Relaxed point defects in In8SbAs7 (F-43m)

Each is one defect in a periodic cell, named by the atoms that it adds and removes. Nearby atoms may have rearranged, and its site needn't be the most stable one. Unless it was free, the lattice is the bulk crystal's, which may come from another functional.

Mn in place of one In atom (As28In31MnSb4, charge +4, atomic moments summing to 3.9 μB), relaxed in HSE06:
64
Lattice="0 12.2778 0 -12.2778 0 0 0 0 12.2778" pbc="T T T"
As -3.085 3.053 0.023
Sb -6.165 6.114 0.004
As -0.005 6.122 0
As -9.226 9.194 0.023
As -6.155 12.273 0
Sb -12.156 0.123 0.112
In -4.633 1.522 1.532
In -7.773 4.506 1.54
In -1.523 4.598 1.514
In -10.758 7.647 1.532
In -7.681 10.756 1.514
In -4.503 7.776 1.583
In -1.531 10.749 1.582
Mn -10.59 1.689 1.712
As -0.04 2.991 3.018
As -9.289 12.239 3.018
As -3.076 0.004 3.066
As -6.167 3.057 3.054
As -9.222 6.113 3.053
As -3.094 6.094 3.066
As -12.275 9.204 3.067
As -6.185 9.186 3.066
In -7.782 1.576 4.487
In -10.702 4.497 4.487
In -1.6 7.752 4.51
In -4.528 10.68 4.511
In -1.54 1.537 4.622
In -4.647 4.59 4.604
In -7.689 7.632 4.603
In -10.742 10.739 4.623
As -9.222 3.057 6.144
As -3.088 3.07 6.133
As -6.15 6.129 6.136
Sb -0.003 6.122 6.121
As -9.209 9.19 6.134
Sb -6.157 12.277 6.122
As -0.012 12.267 6.134
As -3.078 9.201 6.155
In -10.752 1.527 7.664
In -4.524 1.589 7.733
In -7.67 4.609 7.655
In -1.591 4.558 7.717
In -4.621 7.658 7.661
In -10.691 7.754 7.733
In -7.721 10.688 7.717
In -1.522 10.757 7.668
As -9.2 0.012 9.202
As -12.267 3.079 9.201
As -6.16 3.064 9.215
As -9.215 6.119 9.215
As -3.066 6.158 9.208
As -6.122 9.213 9.208
As -0.011 9.232 9.246
As -3.046 12.269 9.246
In -1.552 1.623 10.702
In -4.509 4.552 10.67
In -7.727 7.77 10.671
In -10.656 10.727 10.702
In -7.675 1.548 10.76
In -10.731 4.603 10.76
In -1.517 7.668 10.76
In -4.611 10.761 10.759
As -9.298 2.981 12.276
As -3.041 9.239 12.276

Mn in place of one In atom (As28In31MnSb4, charge +2, atomic moments summing to 3.9 μB), relaxed in HSE06:
64
Lattice="0 12.2778 0 -12.2778 0 0 0 0 12.2778" pbc="T T T"
As -9.297 2.983 0.016
As -3.081 3.057 0.01
Sb -6.154 6.124 0.008
As -9.222 9.198 0.009
Sb -12.172 0.107 0.094
In -4.621 1.52 1.535
In -7.769 4.51 1.537
In -1.525 4.598 1.52
In -10.759 7.658 1.536
In -7.682 10.754 1.52
In -4.528 7.751 1.577
In -1.54 10.739 1.573
Mn -10.618 1.662 1.699
As -0.023 3.001 3.024
As -6.159 3.064 3.05
As -9.279 12.257 3.024
As -3.069 0.001 3.063
As -9.215 6.12 3.05
As -3.083 6.114 3.065
As -6.165 9.196 3.065
As -0.001 9.21 3.063
In -7.765 1.587 4.505
In -10.692 4.514 4.506
In -1.589 7.737 4.532
In -4.542 10.691 4.531
In -1.54 1.535 4.615
In -4.632 4.596 4.598
In -7.683 7.647 4.599
In -10.744 10.738 4.614
Sb -6.154 -0.001 6.12
As -9.221 3.057 6.14
As -3.085 3.069 6.132
As -6.148 6.131 6.135
Sb -0.003 6.125 6.12
As -9.211 9.194 6.132
As -3.077 9.203 6.143
As -0.009 12.269 6.13
In -10.757 1.523 7.666
In -4.543 1.598 7.735
In -7.672 4.608 7.663
In -1.589 4.556 7.718
In -10.681 7.735 7.735
In -4.615 7.665 7.664
In -7.723 10.69 7.718
In -1.526 10.753 7.665
As -9.203 0.011 9.202
As -12.268 3.075 9.203
As -6.157 3.064 9.212
As -9.215 6.123 9.213
As -3.068 6.149 9.207
As -6.13 9.211 9.208
As -0.012 9.224 9.231
As -3.055 12.267 9.231
In -1.553 1.612 10.706
In -4.538 4.559 10.683
In -7.719 7.74 10.683
In -10.667 10.726 10.705
In -7.686 1.55 10.763
In -10.729 4.593 10.763
In -1.525 7.667 10.758
In -4.611 10.754 10.759
As -0.002 6.126 12.276
As -3.048 9.231 12.276
As -6.154 12.276 12.276

Mn in place of one In atom (As28In31MnSb4, charge -2, atomic moments summing to 3.9 μB), relaxed in HSE06:
64
Lattice="0 12.2778 0 -12.2778 0 0 0 0 12.2778" pbc="T T T"
As -9.272 3.007 0.02
As -3.068 3.059 0
Sb -6.154 6.124 0.018
As -9.22 9.211 0
Sb -12.189 0.09 0.076
In -4.618 1.523 1.536
In -1.521 4.598 1.543
In -10.755 7.661 1.536
In -1.554 10.725 1.532
In -7.681 10.758 1.543
In -7.774 4.505 1.552
In -4.547 7.732 1.571
Mn -10.643 1.637 1.674
As -9.238 0.006 3.031
As -12.273 3.041 3.031
As -3.051 0.006 3.05
As -6.151 3.068 3.059
As -9.211 6.128 3.059
As -3.076 6.138 3.069
As -12.272 9.229 3.051
As -6.141 9.203 3.069
In -7.741 1.551 4.527
In -10.729 4.539 4.528
In -1.57 7.735 4.535
In -4.544 10.709 4.536
In -1.526 1.555 4.591
In -4.623 4.597 4.6
In -7.682 7.655 4.6
In -10.724 10.753 4.591
As -12.274 0.005 6.117
As -9.22 3.059 6.127
As -3.076 3.073 6.128
As -6.142 6.137 6.132
Sb -0.005 6.139 6.149
As -9.206 9.203 6.128
As -3.07 9.208 6.136
Sb -6.14 12.276 6.148
In -10.756 1.523 7.674
In -4.547 1.594 7.726
In -1.596 4.537 7.731
In -7.678 4.601 7.658
In -10.686 7.732 7.726
In -4.614 7.665 7.67
In -7.741 10.684 7.729
In -1.521 10.758 7.657
As -9.212 0.001 9.21
As -6.154 3.062 9.212
As 0 3.066 9.21
As -9.216 6.126 9.212
As -3.071 6.141 9.204
As -6.138 9.208 9.203
As -0.007 9.211 9.212
As -3.068 12.272 9.212
In -1.55 1.548 10.72
In -4.557 4.551 10.693
In -7.727 7.722 10.693
In -1.536 7.661 10.75
In -10.732 10.729 10.719
In -4.617 10.743 10.75
In -7.705 1.546 10.768
In -10.733 4.574 10.768
As -6.147 0.002 12.27
As 0.001 6.132 12.269
As -3.062 9.216 12.265

Ce in place of one In atom (As28CeIn31Sb4, charge +1), relaxed in r2SCAN+rVV10:
64
Lattice="0 12.2778 0 -12.2778 0 0 0 0 12.2778" pbc="T T T"
As -2.986 9.293 0.005
Sb -11.895 0.383 0.35
In -7.681 4.596 1.382
In -4.654 1.495 1.499
In -1.654 4.641 1.472
In -10.784 7.625 1.499
In -7.638 10.626 1.472
In -1.428 10.85 1.503
In -4.472 7.807 1.598
Ce -10.063 2.217 2.264
As -6.257 3.009 2.996
As -9.269 6.022 2.995
As -0.029 9.179 3.02
As -3.099 12.25 3.02
As -0.255 3.12 3.127
As -3.124 6.124 3.079
As -6.156 9.156 3.079
As -9.16 12.025 3.127
In -4.7 4.558 4.549
In -7.721 7.579 4.549
In -1.622 7.73 4.527
In -4.548 10.657 4.527
In -7.654 1.421 4.602
In -1.66 1.478 4.645
In -10.858 4.626 4.602
In -10.801 10.618 4.645
As -9.281 2.999 6.016
As -3.155 3.061 6.126
As -6.172 6.107 6.101
As -9.218 9.123 6.126
As -3.081 9.199 6.15
As -0.039 12.24 6.104
Sb -0.052 6.234 6.236
Sb -6.045 12.227 6.236
In -10.782 1.497 7.626
In -7.723 4.556 7.566
In -4.633 7.647 7.64
In -1.644 4.525 7.698
In -7.754 10.634 7.698
In -1.54 10.74 7.687
In -4.477 1.587 7.829
In -10.692 7.802 7.83
As -0.039 3.032 9.158
As -6.172 3.078 9.154
As -9.201 6.107 9.155
As -3.081 6.15 9.189
As -6.129 9.197 9.189
As -9.246 12.24 9.158
As -2.976 0.001 9.306
As -0.001 9.304 9.306
In -7.646 1.471 10.625
In -4.56 4.532 10.637
In -10.808 4.633 10.626
In -7.746 7.718 10.638
In -1.546 7.687 10.734
In -4.592 10.732 10.735
In -1.435 1.545 10.84
In -10.734 10.844 10.839
As -9.221 3.058 12.051
As -3.115 3.027 12.248
As -0.041 6.105 12.238
Sb -6.048 6.23 12.225
As -9.252 9.164 12.248
As -6.174 12.238 12.238

Ce in place of one In atom (As28CeIn31Sb4, charge -1, atomic moments summing to 1.6 μB), loosely relaxed in r2SCAN+rVV10:
64
Lattice="0 12.2778 0 -12.2778 0 0 0 0 12.2778" pbc="T T T"
As -6.144 0.032 0.019
Sb 0.001 -0.001 0.002
As -3.05 3.045 0.031
As -12.243 6.133 0.019
As -9.237 9.227 0.036
In -4.603 1.528 1.53
In -1.521 4.614 1.53
In -10.752 7.674 1.535
In -7.663 10.755 1.532
In -10.679 1.596 1.582
In -7.722 4.553 1.567
In -4.537 7.74 1.582
In -1.592 10.684 1.588
As -3.05 0.03 3.04
As -6.141 3.049 3.029
As -9.225 6.136 3.028
As -12.25 9.226 3.046
As -0.003 3.066 3.066
As -3.065 6.135 3.065
As -6.142 9.212 3.065
As -9.211 12.272 3.067
In -7.723 1.589 4.537
In -10.686 4.553 4.536
In -4.608 4.556 4.548
In -7.718 7.668 4.549
In -1.559 7.754 4.508
In -4.521 10.721 4.504
In -1.531 1.531 4.605
In -10.744 10.744 4.607
As -6.27 6.005 5.966
As -12.259 0.017 6.119
Sb -6.13 0 6.13
As -9.235 3.042 6.127
As -3.059 3.075 6.121
Sb -12.273 6.146 6.13
As -9.199 9.216 6.122
As -2.991 9.289 6.061
In -7.709 4.569 7.643
In -1.5 10.778 7.644
In -10.753 1.523 7.661
In -4.54 1.599 7.722
In -1.526 4.487 7.722
Ce -4.677 7.607 7.743
In -10.677 7.739 7.724
In -7.786 10.748 7.724
As -9.233 0.044 9.215
As -12.234 3.04 9.217
As -6.144 3.072 9.204
As -9.206 6.132 9.204
As 0 9.217 9.204
As -3.064 12.275 9.204
As -2.891 6.009 9.333
As -6.272 9.382 9.341
In -7.667 1.54 10.745
In -1.585 1.588 10.682
In -4.521 4.506 10.717
In -10.736 4.607 10.745
In -7.779 7.755 10.723
In -10.685 10.695 10.682
In -1.472 7.673 10.792
In -4.606 10.801 10.793
As -9.202 3.074 12.263
Sb -6.129 6.15 12.257
As -3.058 9.217 12.26

Ce in place of one In atom (As28CeIn31Sb4, atomic moments summing to 1 μB), loosely relaxed in r2SCAN+rVV10:
64
Lattice="0 12.2778 0 -12.2778 0 0 0 0 12.2778" pbc="T T T"
Sb -12.266 0.014 0.029
As -6.128 0.069 0.016
As -12.208 6.152 0.016
As -3.019 3.005 0.092
As -9.274 9.261 0.091
In -7.661 4.617 1.489
In -1.483 4.632 1.534
In -7.648 10.798 1.536
In -4.589 1.484 1.604
In -10.654 1.626 1.573
In -10.793 7.69 1.605
In -4.52 7.76 1.565
In -1.575 10.702 1.621
As -6.124 3.096 3.005
As -9.184 6.153 3.004
As -3.039 6.166 3.048
As -6.113 9.24 3.049
As -9.214 0.013 3.075
As -12.268 3.065 3.072
As -0.074 9.185 3.154
As -3.091 12.206 3.154
In -7.706 1.626 4.504
In -10.655 4.572 4.503
In -4.561 4.583 4.521
In -7.695 7.714 4.52
In -1.513 1.503 4.595
In -10.777 10.762 4.594
In -1.714 7.771 4.692
In -4.503 10.562 4.691
As -6.211 6.066 5.92
Sb -6.096 0.058 6.098
As -9.275 3.005 6.117
As -3.029 3.091 6.1
Sb -12.217 6.183 6.099
As -9.188 9.245 6.099
As -0.069 12.208 6.167
As -3.344 8.932 6.434
In -7.712 4.568 7.531
In -1.653 10.623 7.633
In -10.803 1.478 7.672
In -4.516 1.635 7.712
In -1.456 4.507 7.659
In -10.643 7.76 7.716
In -7.773 10.82 7.659
Ce -5.187 7.089 8.315
As -3.031 0.038 9.188
As -9.206 0.072 9.211
As -12.208 3.072 9.215
As -6.08 3.174 9.168
As -9.102 6.197 9.17
As -12.239 9.247 9.19
As -2.783 6.056 9.288
As -6.219 9.494 9.286
In -7.618 1.607 10.709
In -1.539 1.604 10.69
In -4.37 4.504 10.732
In -10.671 4.66 10.71
In -7.776 7.911 10.728
In -10.674 10.743 10.688
In -1.411 7.722 10.79
In -4.555 10.869 10.79
Sb -6.064 6.218 12.149
As -9.173 3.104 12.246
As -3.033 9.246 12.252

Ce in place of one In atom (As28CeIn31Sb4, charge +1), relaxed in HSE06:
64
Lattice="0 12.2778 0 -12.2778 0 0 0 0 12.2778" pbc="T T T"
As -2.991 9.288 0.009
Sb -11.92 0.359 0.316
In -7.693 4.586 1.424
In -4.645 1.499 1.502
In -1.648 4.65 1.465
In -10.78 7.634 1.502
In -7.629 10.631 1.465
In -1.437 10.842 1.52
In -4.495 7.785 1.578
Ce -10.113 2.166 2.217
As -6.231 3.021 3.005
As -9.257 6.048 3.005
As -0.026 9.18 3.029
As -3.099 12.253 3.029
As -0.239 3.1 3.109
As -3.121 6.129 3.074
As -6.15 9.159 3.074
As -9.179 12.04 3.109
In -1.621 7.728 4.534
In -4.552 10.659 4.534
In -7.675 1.459 4.587
In -10.82 4.604 4.588
In -4.683 4.569 4.564
In -7.71 7.596 4.564
In -1.656 1.47 4.655
In -10.809 10.623 4.655
As -9.27 3.009 6.043
As -3.141 3.064 6.132
As -6.164 6.115 6.108
As -9.215 9.137 6.132
As -0.037 12.242 6.117
Sb -0.047 6.201 6.198
As -3.079 9.2 6.15
Sb -6.078 12.233 6.198
In -10.78 1.499 7.637
In -7.709 4.57 7.585
In -4.627 7.652 7.649
In -1.631 4.531 7.702
In -7.747 10.648 7.702
In -1.543 10.736 7.692
In -4.503 1.572 7.799
In -10.707 7.776 7.799
As -0.031 3.037 9.166
As -6.164 3.074 9.159
As -9.205 6.115 9.159
As -3.078 6.148 9.192
As -6.131 9.201 9.192
As -9.241 12.248 9.166
As -2.99 0.005 9.292
As -12.274 9.29 9.292
In -7.639 1.467 10.634
In -4.561 4.537 10.644
In -10.811 4.64 10.634
In -7.742 7.718 10.644
In -1.547 7.69 10.734
In -4.589 10.732 10.734
In -1.45 1.553 10.827
In -10.726 10.829 10.828
As -9.232 3.047 12.069
As -0.036 6.117 12.242
Sb -6.078 6.201 12.226
As -6.162 12.243 12.241
As -3.111 3.035 12.253
As -9.244 9.168 12.253

Ce in place of one In atom (As28CeIn31Sb4, atomic moments summing to 1 μB), relaxed in HSE06:
64
Lattice="0 12.2778 0 -12.2778 0 0 0 0 12.2778" pbc="T T T"
As -2.999 9.28 0.004
Sb -11.959 0.32 0.268
In -7.688 4.59 1.397
In -4.646 1.503 1.504
In -1.642 4.641 1.488
In -10.777 7.633 1.504
In -7.638 10.637 1.488
In -1.446 10.833 1.506
In -4.489 7.789 1.586
Ce -10.142 2.138 2.18
As -6.239 3.02 3.006
As -9.259 6.04 3.006
As -0.027 9.184 3.03
As -3.096 12.252 3.029
As -3.126 6.135 3.075
As -6.144 9.153 3.075
As -0.288 3.155 3.173
As -9.125 11.991 3.172
In -1.616 7.724 4.533
In -4.555 10.663 4.533
In -7.672 1.432 4.597
In -10.847 4.607 4.598
In -4.687 4.562 4.557
In -7.717 7.593 4.557
In -1.657 1.489 4.651
In -10.79 10.622 4.652
As -9.265 3.012 6.044
As -3.151 3.063 6.14
As -6.166 6.113 6.106
As -9.216 9.128 6.141
As -3.079 9.2 6.146
As -0.033 12.246 6.11
Sb -0.04 6.22 6.216
Sb -6.058 12.239 6.215
In -10.776 1.504 7.636
In -7.714 4.564 7.586
In -4.628 7.652 7.647
In -1.629 4.533 7.694
In -7.746 10.651 7.694
In -1.538 10.741 7.683
In -4.495 1.576 7.81
In -10.703 7.782 7.81
As -0.036 3.041 9.166
As -6.154 3.076 9.155
As -9.203 6.124 9.156
As -3.08 6.145 9.191
As -6.135 9.199 9.191
As -9.238 12.244 9.167
As -0.004 9.282 9.285
As -2.997 12.275 9.285
In -7.641 1.485 10.631
In -10.795 4.637 10.631
In -4.563 4.536 10.651
In -7.743 7.716 10.651
In -1.546 7.682 10.737
In -4.598 10.733 10.738
In -1.46 1.538 10.814
In -10.741 10.819 10.815
As -9.166 3.113 12.006
As -0.036 6.109 12.243
Sb -6.06 6.218 12.231
As -6.17 12.244 12.243
As -3.105 3.036 12.251
As -9.243 9.173 12.252
